Relaxed structures: F-43m InAs(100) on Amm2 La4O4Se3(100)

6 cells of InAs(100) on 4 of La4O4Se3(100), with [011] along [010]; the film is strained by +1.9% and −4.9% in the plane and +1.9% along its normal. The learned potential PET-MAD placed the film on the substrate, for up to three pairs of terminations. DFT then relaxed up to 6 Å on each side of the interface, with the rest of the substrate held and the rest of the film rigid, and the same atoms of each slab alone.

The interface (48 As, 48 In, 48 La, 48 O and 36 Se atoms), relaxed in r2SCAN+rVV10:
228
Lattice="-8.1841 0 0 -4.092 -13.1573 0 0 0 64" pbc="T T F"
Se -8.181 -8.927 7.254
Se -4.089 -8.927 7.254
La -10.234 -6.597 7.538
La -6.142 -6.597 7.538
O -8.185 -5.434 7.488
O -4.093 -5.434 7.488
La -10.232 -10.689 9.153
La -6.14 -10.689 9.153
O -8.183 -11.76 9.349
O -4.091 -11.76 9.349
La -8.188 -4.138 9.415
La -4.096 -4.138 9.415
O -6.139 -5.304 9.467
O -2.047 -5.304 9.467
Se -8.185 -8.402 10.058
Se -4.093 -8.402 10.058
Se -6.136 -1.778 10.163
Se -2.045 -1.778 10.163
La -8.185 -12.825 11.376
La -4.093 -12.825 11.376
O -10.231 -11.56 11.442
O -6.139 -11.56 11.442
O -8.187 -5.097 11.531
O -4.095 -5.097 11.531
La -6.139 -6.443 11.556
La -2.046 -6.443 11.556
Se -8.184 -8.444 12.69
Se -4.092 -8.444 12.69
Se -6.138 -1.865 12.69
Se -2.046 -1.865 12.69
O -8.184 -11.976 13.633
O -4.092 -11.976 13.633
O -6.138 -5.397 13.633
O -2.046 -5.397 13.633
La -10.23 -10.715 13.694
La -6.138 -10.715 13.694
La -8.184 -4.137 13.694
La -4.092 -4.137 13.694
O -10.23 -12.015 15.713
O -6.138 -12.015 15.713
Se -8.184 -9.078 15.713
Se -4.092 -9.078 15.713
La -6.138 -6.579 15.713
La -2.046 -6.579 15.713
O -8.184 -5.436 15.713
O -4.092 -5.436 15.713
Se -6.138 -2.5 15.713
Se -2.046 -2.5 15.713
La -4.092 0 15.713
La 0 0 15.713
La -10.23 -10.715 17.733
La -6.138 -10.715 17.733
La -8.184 -4.137 17.733
La -4.092 -4.137 17.733
O -8.184 -11.976 17.794
O -4.092 -11.976 17.794
O -6.138 -5.397 17.794
O -2.046 -5.397 17.794
Se -8.184 -8.444 18.737
Se -4.092 -8.444 18.737
Se -6.138 -1.865 18.737
Se -2.046 -1.865 18.737
La -8.184 -12.917 19.981
La -4.092 -12.917 19.981
O -10.23 -11.626 19.981
O -6.138 -11.626 19.981
La -6.138 -6.339 19.981
La -2.046 -6.339 19.981
O -8.184 -5.048 19.981
O -4.092 -5.048 19.981
Se -8.184 -8.444 21.224
Se -4.092 -8.444 21.224
Se -6.138 -1.865 21.224
Se -2.046 -1.865 21.224
O -8.184 -11.976 22.168
O -4.092 -11.976 22.168
La -10.23 -10.715 22.229
La -6.138 -10.715 22.229
O -6.138 -5.397 22.168
O -2.046 -5.397 22.168
La -8.184 -4.137 22.229
La -4.092 -4.137 22.229
O -10.23 -12.015 24.248
O -6.138 -12.015 24.248
Se -8.184 -9.078 24.248
Se -4.092 -9.078 24.248
La -6.138 -6.579 24.248
La -2.046 -6.579 24.248
O -8.184 -5.436 24.248
O -4.092 -5.436 24.248
Se -6.138 -2.5 24.248
Se -2.046 -2.5 24.248
La -4.092 0 24.248
La 0 0 24.248
O -8.184 -11.976 26.328
O -4.092 -11.976 26.328
La -10.23 -10.715 26.267
La -6.138 -10.715 26.267
O -6.138 -5.397 26.328
O -2.046 -5.397 26.328
La -8.184 -4.137 26.267
La -4.092 -4.137 26.267
Se -6.138 -1.857 27.261
Se -2.046 -1.874 27.283
Se -8.183 -8.554 27.449
Se -4.092 -8.544 27.41
La -8.168 -12.979 28.425
La -4.106 -12.979 28.425
O -10.23 -11.668 28.439
O -6.136 -11.655 28.478
O -8.177 -5.037 28.514
O -4.097 -5.036 28.513
La -6.137 -6.304 28.568
La -2.046 -6.311 28.555
Se -6.137 -1.922 29.822
Se -4.108 -8.354 29.889
Se -8.164 -8.342 29.921
Se -2.044 -1.891 29.856
O -8.209 -11.848 30.509
O -4.063 -11.849 30.511
La -10.228 -10.675 30.532
O -2.046 -5.305 30.601
La -6.136 -10.76 30.702
O -6.136 -5.337 30.661
La -8.194 -4.3 30.847
La -4.08 -4.298 30.846
La -8.159 -0.198 32.331
La -4.112 -0.199 32.33
O -6.136 -12.353 32.398
O -10.227 -11.934 32.584
Se -2.043 -2.567 32.643
Se -6.136 -2.631 32.652
In -10.226 -10.345 34.169
In -6.132 -4.982 34.153
As -7.755 -9.789 34.678
As -4.511 -9.789 34.681
As -8.616 -5.373 34.694
As -3.648 -5.372 34.694
In -2.042 -1.128 35.003
As -7.708 -0.898 35.3
As -4.56 -0.898 35.3
In -8.181 -7.574 36.267
In -4.083 -7.573 36.268
In -8.152 -3.349 36.439
In -4.113 -3.349 36.44
In -8.161 -11.744 36.516
In -4.103 -11.745 36.517
As -10.224 -7.541 37.964
As -6.132 -7.517 37.958
As -2.04 -3.142 38.034
As -6.132 -11.88 38.111
As -10.223 -11.844 38.105
As -6.133 -3.179 38.075
In -10.224 -9.707 39.518
In -6.132 -9.707 39.518
In -6.132 -5.321 39.518
In -2.04 -5.321 39.518
In -6.132 -0.935 39.518
In -2.04 -0.935 39.518
As -8.178 -9.707 41.139
As -4.086 -9.707 41.139
As -8.178 -5.321 41.139
As -4.086 -5.321 41.139
As -8.178 -0.936 41.139
As -4.086 -0.936 41.139
In -8.178 -11.9 42.62
In -4.086 -11.9 42.62
In -8.178 -7.514 42.62
In -4.086 -7.514 42.62
In -8.178 -3.128 42.62
In -4.086 -3.128 42.62
As -10.224 -11.9 44.24
As -6.132 -11.9 44.24
As -10.224 -7.514 44.24
As -6.132 -7.514 44.24
As -6.132 -3.128 44.24
As -2.04 -3.128 44.24
In -10.224 -9.707 45.721
In -6.132 -9.707 45.721
In -6.132 -5.321 45.721
In -2.04 -5.321 45.721
In -6.132 -0.935 45.721
In -2.04 -0.935 45.721
As -8.178 -9.707 47.342
As -4.086 -9.707 47.342
As -8.178 -5.321 47.342
As -4.086 -5.321 47.342
As -8.178 -0.936 47.342
As -4.086 -0.936 47.342
In -8.178 -11.9 48.823
In -4.086 -11.9 48.823
In -8.178 -7.514 48.823
In -4.086 -7.514 48.823
In -8.178 -3.128 48.823
In -4.086 -3.128 48.823
As -10.224 -11.9 50.444
As -6.132 -11.9 50.444
As -10.224 -7.514 50.444
As -6.132 -7.514 50.444
As -6.132 -3.128 50.444
As -2.04 -3.128 50.444
In -10.224 -9.707 51.925
In -6.132 -9.707 51.925
In -6.132 -5.321 51.925
In -2.04 -5.321 51.925
In -6.132 -0.935 51.925
In -2.04 -0.935 51.925
As -8.172 -9.714 53.538
As -4.09 -9.714 53.536
As -8.182 -5.328 53.536
As -4.08 -5.328 53.538
As -8.172 -0.942 53.538
As -4.09 -0.942 53.536
In -8.182 -11.907 55.035
In -4.093 -11.906 55.033
In -8.185 -7.52 55.033
In -4.09 -7.522 55.035
In -8.182 -3.136 55.035
In -4.093 -3.134 55.033
As -6.136 -12.206 56.73
As -10.229 -11.593 56.727
As -10.228 -7.82 56.73
As -6.137 -7.207 56.727
As -6.136 -3.435 56.73
As -2.045 -2.821 56.727
In -6.135 -9.705 56.816
In -2.043 -5.319 56.816
In -6.135 -0.934 56.816

The strained slab of F-43m InAs(100) alone (48 As and 48 In atoms), relaxed in r2SCAN+rVV10:
96
Lattice="-8.1841 0 0 -4.092 -13.1573 0 0 0 35.84" pbc="T T F"
In -10.219 -9.731 6.742
In -6.127 -5.346 6.745
In -2.035 -0.959 6.745
As -7.724 -9.731 7.011
As -4.532 -9.73 7.011
As -8.623 -5.345 7.015
As -3.631 -5.345 7.015
As -7.723 -0.958 7.014
As -4.532 -0.958 7.014
In -8.175 -11.922 8.598
In -4.083 -11.922 8.598
In -8.175 -7.538 8.598
In -4.082 -7.538 8.599
In -8.174 -3.151 8.598
In -4.083 -3.151 8.599
As -10.221 -11.911 10.229
As -6.129 -11.936 10.229
As -10.221 -7.55 10.229
As -6.129 -7.525 10.229
As -6.129 -3.165 10.23
As -2.037 -3.14 10.229
In -10.222 -9.731 11.7
In -6.13 -9.731 11.7
In -6.13 -5.345 11.7
In -2.038 -5.345 11.7
In -6.13 -0.959 11.7
In -2.038 -0.959 11.7
As -8.176 -9.731 13.321
As -4.084 -9.731 13.321
As -8.176 -5.345 13.321
As -4.084 -5.345 13.321
As -8.176 -0.96 13.321
As -4.084 -0.96 13.321
In -8.176 -11.924 14.802
In -4.084 -11.924 14.802
In -8.176 -7.538 14.802
In -4.084 -7.538 14.802
In -8.176 -3.152 14.802
In -4.084 -3.152 14.802
As -10.222 -11.924 16.423
As -6.13 -11.924 16.423
As -10.222 -7.538 16.423
As -6.13 -7.538 16.423
As -6.13 -3.153 16.423
As -2.038 -3.153 16.423
In -10.222 -9.731 17.904
In -6.13 -9.731 17.904
In -6.13 -5.345 17.904
In -2.038 -5.345 17.904
In -6.13 -0.959 17.904
In -2.038 -0.959 17.904
As -8.176 -9.731 19.524
As -4.084 -9.731 19.524
As -8.176 -5.345 19.524
As -4.084 -5.345 19.524
As -8.176 -0.96 19.524
As -4.084 -0.96 19.524
In -8.176 -11.924 21.005
In -4.084 -11.924 21.005
In -8.176 -7.538 21.005
In -4.084 -7.538 21.005
In -8.176 -3.152 21.005
In -4.084 -3.152 21.005
As -10.222 -11.924 22.626
As -6.13 -11.924 22.626
As -10.222 -7.538 22.626
As -6.13 -7.538 22.626
As -6.13 -3.153 22.626
As -2.038 -3.153 22.626
In -10.222 -9.731 24.107
In -6.13 -9.731 24.107
In -6.13 -5.345 24.107
In -2.038 -5.345 24.107
In -6.13 -0.959 24.107
In -2.038 -0.959 24.107
As -8.17 -9.738 25.72
As -4.088 -9.738 25.719
As -8.18 -5.352 25.719
As -4.078 -5.352 25.72
As -8.17 -0.966 25.72
As -4.088 -0.966 25.719
In -8.18 -11.931 27.217
In -4.091 -11.93 27.215
In -8.183 -7.544 27.215
In -4.088 -7.546 27.217
In -8.18 -3.16 27.217
In -4.091 -3.158 27.215
As -6.134 -12.23 28.912
As -10.227 -11.617 28.909
As -10.226 -7.844 28.912
As -6.135 -7.231 28.909
As -6.134 -3.459 28.912
As -2.043 -2.846 28.909
In -6.133 -9.729 28.999
In -2.041 -5.343 28.999
In -6.133 -0.958 28.999

The interface (48 As, 48 In, 48 La, 48 O and 36 Se atoms), relaxed in r2SCAN+rVV10:
228
Lattice="-8.1841 0 0 -4.092 -13.1573 0 0 0 64.8" pbc="T T F"
Se -8.181 -8.927 6.677
Se -4.089 -8.927 6.677
O -8.185 -5.434 6.911
O -4.093 -5.434 6.911
La -10.234 -6.597 6.961
La -6.142 -6.597 6.961
La -10.232 -10.689 8.576
La -6.14 -10.689 8.576
O -8.183 -11.76 8.772
O -4.091 -11.76 8.772
La -8.188 -4.138 8.838
La -4.096 -4.138 8.838
O -6.139 -5.304 8.89
O -2.047 -5.304 8.89
Se -8.185 -8.402 9.481
Se -4.093 -8.402 9.481
Se -6.136 -1.778 9.586
Se -2.045 -1.778 9.586
La -8.185 -12.825 10.799
La -4.093 -12.825 10.799
O -10.231 -11.56 10.865
O -6.139 -11.56 10.865
La -6.139 -6.443 10.979
La -2.046 -6.443 10.979
O -8.187 -5.097 10.954
O -4.095 -5.097 10.954
Se -8.184 -8.444 12.113
Se -4.092 -8.444 12.113
Se -6.138 -1.865 12.113
Se -2.046 -1.865 12.113
O -8.184 -11.976 13.056
O -4.092 -11.976 13.056
La -10.23 -10.715 13.117
La -6.138 -10.715 13.117
O -6.138 -5.397 13.056
O -2.046 -5.397 13.056
La -8.184 -4.137 13.117
La -4.092 -4.137 13.117
O -10.23 -12.015 15.136
O -6.138 -12.015 15.136
Se -8.184 -9.078 15.136
Se -4.092 -9.078 15.136
La -6.138 -6.579 15.136
La -2.046 -6.579 15.136
O -8.184 -5.436 15.136
O -4.092 -5.436 15.136
Se -6.138 -2.5 15.136
Se -2.046 -2.5 15.136
La -4.092 0 15.136
La 0 0 15.136
O -8.184 -11.976 17.217
O -4.092 -11.976 17.217
La -10.23 -10.715 17.156
La -6.138 -10.715 17.156
O -6.138 -5.397 17.217
O -2.046 -5.397 17.217
La -8.184 -4.137 17.156
La -4.092 -4.137 17.156
Se -8.184 -8.444 18.16
Se -4.092 -8.444 18.16
Se -6.138 -1.865 18.16
Se -2.046 -1.865 18.16
La -8.184 -12.917 19.404
La -4.092 -12.917 19.404
O -10.23 -11.626 19.404
O -6.138 -11.626 19.404
La -6.138 -6.339 19.404
La -2.046 -6.339 19.404
O -8.184 -5.048 19.404
O -4.092 -5.048 19.404
Se -8.184 -8.444 20.647
Se -4.092 -8.444 20.647
Se -6.138 -1.865 20.647
Se -2.046 -1.865 20.647
O -8.184 -11.976 21.59
O -4.092 -11.976 21.59
O -6.138 -5.397 21.59
O -2.046 -5.397 21.59
La -10.23 -10.715 21.652
La -6.138 -10.715 21.652
La -8.184 -4.137 21.652
La -4.092 -4.137 21.652
O -10.23 -12.015 23.671
O -6.138 -12.015 23.671
Se -8.184 -9.078 23.671
Se -4.092 -9.078 23.671
La -6.138 -6.579 23.671
La -2.046 -6.579 23.671
O -8.184 -5.436 23.671
O -4.092 -5.436 23.671
Se -6.138 -2.5 23.671
Se -2.046 -2.5 23.671
La -4.092 0 23.671
La 0 0 23.671
La -10.23 -10.715 25.69
La -6.138 -10.715 25.69
La -8.184 -4.137 25.69
La -4.092 -4.137 25.69
O -8.184 -11.976 25.751
O -4.092 -11.976 25.751
O -6.138 -5.397 25.751
O -2.046 -5.397 25.751
Se -8.181 -8.511 26.73
Se -2.03 -1.89 26.714
Se -6.141 -1.901 26.756
Se -4.095 -8.65 27.175
La -8.179 -12.965 27.881
La -4.095 -12.942 27.85
O -10.208 -11.653 27.869
O -6.158 -11.665 27.872
O -8.165 -5.015 27.9
O -4.11 -5.038 27.911
La -6.137 -6.292 27.989
La -2.047 -6.307 27.952
Se -8.172 -8.362 29.215
Se -2.066 -1.871 29.215
Se -6.157 -1.856 29.267
Se -4.078 -8.207 29.61
O -4.046 -11.803 29.902
O -2.018 -5.179 29.879
O -8.228 -11.886 29.981
La -10.216 -10.652 30.012
O -6.174 -5.247 30.028
La -6.139 -10.697 30.067
La -8.202 -4.251 30.243
La -4.085 -4.344 30.322
O -6.096 -12.375 31.631
La -8.216 -0.225 31.659
La -4.075 -0.012 31.941
O -10.256 -12.006 31.974
Se -2.185 -2.469 32.244
Se -6.203 -2.582 32.289
As -2.585 -6.15 32.694
As -7.339 -10.076 33.135
In -10.31 -10.915 33.916
In -2.905 -8.156 34.279
In -2.844 -4.121 34.278
As -12.09 -12.998 34.585
In -7.003 -2.509 34.79
In -7.214 -8.236 34.907
In -6.413 -11.772 34.989
As -8.849 -12.215 35.971
As -4.916 -7.645 36.002
As -4.788 -3.309 36.014
As -9.104 -3.451 36.053
As -9.314 -7.788 36.29
As -4.421 -12.113 36.76
In -8.983 -10.071 37.616
In -4.918 -5.466 37.602
In -4.873 -1.171 37.612
In -4.895 -9.613 37.706
In -8.975 -5.563 37.654
In -0.854 -1.377 37.702
As -11.037 -9.979 39.273
As -6.945 -9.979 39.273
As -6.945 -5.594 39.273
As -2.852 -5.594 39.273
As -6.945 -1.208 39.273
As -2.852 -1.208 39.273
In -11.037 -12.172 40.754
In -6.945 -12.172 40.754
In -6.945 -7.786 40.754
In -2.853 -7.786 40.754
In -6.945 -3.401 40.754
In -2.853 -3.401 40.754
As -8.991 -12.172 42.375
As -4.898 -12.172 42.375
As -8.991 -7.787 42.375
As -4.898 -7.787 42.375
As -8.99 -3.401 42.375
As -4.898 -3.401 42.375
In -8.991 -9.979 43.855
In -4.899 -9.979 43.855
In -8.991 -5.593 43.855
In -4.899 -5.593 43.855
In -4.899 -1.208 43.855
In -0.807 -1.208 43.855
As -11.037 -9.979 45.476
As -6.945 -9.979 45.476
As -6.945 -5.594 45.476
As -2.852 -5.594 45.476
As -6.945 -1.208 45.476
As -2.852 -1.208 45.476
In -11.037 -12.172 46.957
In -6.945 -12.172 46.957
In -6.945 -7.786 46.957
In -2.853 -7.786 46.957
In -6.945 -3.401 46.957
In -2.853 -3.401 46.957
As -8.991 -12.172 48.578
As -4.898 -12.172 48.578
As -8.991 -7.787 48.578
As -4.898 -7.787 48.578
As -8.99 -3.401 48.578
As -4.898 -3.401 48.578
In -8.991 -9.979 50.059
In -4.899 -9.979 50.059
In -8.991 -5.593 50.059
In -4.899 -5.593 50.059
In -4.899 -1.208 50.059
In -0.807 -1.208 50.059
As -11.037 -9.979 51.68
As -6.945 -9.979 51.68
As -6.945 -5.594 51.68
As -2.852 -5.594 51.68
As -6.945 -1.208 51.68
As -2.852 -1.208 51.68
In -6.947 -12.154 53.148
In -2.855 -7.768 53.148
In -6.947 -3.383 53.148
In -11.038 -12.191 53.15
In -6.946 -7.805 53.15
In -2.854 -3.419 53.15
As -8.989 -12.167 54.794
As -4.901 -12.167 54.795
As -8.993 -7.782 54.795
As -4.897 -7.781 54.794
As -8.989 -3.396 54.794
As -4.901 -3.396 54.795
In -9.43 -9.971 56.22
In -4.465 -9.974 56.221
In -8.557 -5.588 56.221
In -5.338 -5.585 56.22
In -4.465 -1.202 56.221
In -1.246 -1.2 56.22
As -11.037 -10.018 58.176
As -6.945 -5.632 58.176
As -2.853 -1.246 58.176

The strained slab of F-43m InAs(100) alone (48 As and 48 In atoms), relaxed in r2SCAN+rVV10:
96
Lattice="-8.1841 0 0 -4.092 -13.1573 0 0 0 40.32" pbc="T T F"
As -2.615 -6.064 7.395
As -7.616 -10.337 7.758
As -11.961 -12.998 8.6
In -10.188 -10.847 8.697
In -2.933 -8.106 8.968
In -2.837 -4.4 9.233
In -7.24 -8.439 9.517
In -6.971 -2.205 9.622
In -6.852 -11.844 9.725
As -4.973 -7.798 10.692
As -4.835 -3.36 10.71
As -9.035 -3.425 10.751
As -4.558 -12.278 10.855
As -9.125 -12.169 10.93
As -9.279 -7.776 10.948
In -4.841 -9.869 12.319
In -8.939 -5.577 12.339
In -4.931 -5.607 12.278
In -8.968 -9.974 12.381
In -0.827 -1.311 12.356
In -4.863 -1.228 12.358
As -11.019 -10.008 13.963
As -6.927 -10.008 13.963
As -6.927 -5.623 13.963
As -2.835 -5.623 13.963
As -6.927 -1.237 13.963
As -2.835 -1.237 13.963
In -11.019 -12.201 15.444
In -6.927 -12.201 15.444
In -6.927 -7.815 15.444
In -2.835 -7.815 15.444
In -6.927 -3.43 15.444
In -2.835 -3.43 15.444
As -8.973 -12.201 17.065
As -4.881 -12.201 17.065
As -8.973 -7.816 17.065
As -4.881 -7.816 17.065
As -8.973 -3.43 17.065
As -4.881 -3.43 17.065
In -8.973 -10.008 18.546
In -4.881 -10.008 18.546
In -8.973 -5.622 18.546
In -4.881 -5.622 18.546
In -4.881 -1.237 18.546
In -0.789 -1.237 18.546
As -11.019 -10.008 20.167
As -6.927 -10.008 20.167
As -6.927 -5.623 20.167
As -2.835 -5.623 20.167
As -6.927 -1.237 20.167
As -2.835 -1.237 20.167
In -11.019 -12.201 21.648
In -6.927 -12.201 21.648
In -6.927 -7.815 21.648
In -2.835 -7.815 21.648
In -6.927 -3.43 21.648
In -2.835 -3.43 21.648
As -8.973 -12.201 23.269
As -4.881 -12.201 23.269
As -8.973 -7.816 23.269
As -4.881 -7.816 23.269
As -8.973 -3.43 23.269
As -4.881 -3.43 23.269
In -8.973 -10.008 24.749
In -4.881 -10.008 24.749
In -8.973 -5.622 24.749
In -4.881 -5.622 24.749
In -4.881 -1.237 24.749
In -0.789 -1.237 24.749
As -11.019 -10.008 26.37
As -6.927 -10.008 26.37
As -6.927 -5.623 26.37
As -2.835 -5.623 26.37
As -6.927 -1.237 26.37
As -2.835 -1.237 26.37
In -11.02 -12.22 27.841
In -6.929 -12.183 27.839
In -6.928 -7.834 27.841
In -2.837 -7.797 27.839
In -6.929 -3.412 27.839
In -2.836 -3.448 27.841
As -8.971 -12.196 29.485
As -4.883 -12.196 29.485
As -8.975 -7.811 29.485
As -4.879 -7.811 29.485
As -8.971 -3.425 29.485
As -4.883 -3.425 29.485
In -9.412 -10 30.91
In -4.447 -10.003 30.912
In -8.539 -5.617 30.912
In -5.32 -5.614 30.91
In -4.447 -1.231 30.912
In -1.228 -1.228 30.91
As -11.02 -10.046 32.866
As -6.928 -5.661 32.866
As -2.836 -1.275 32.866
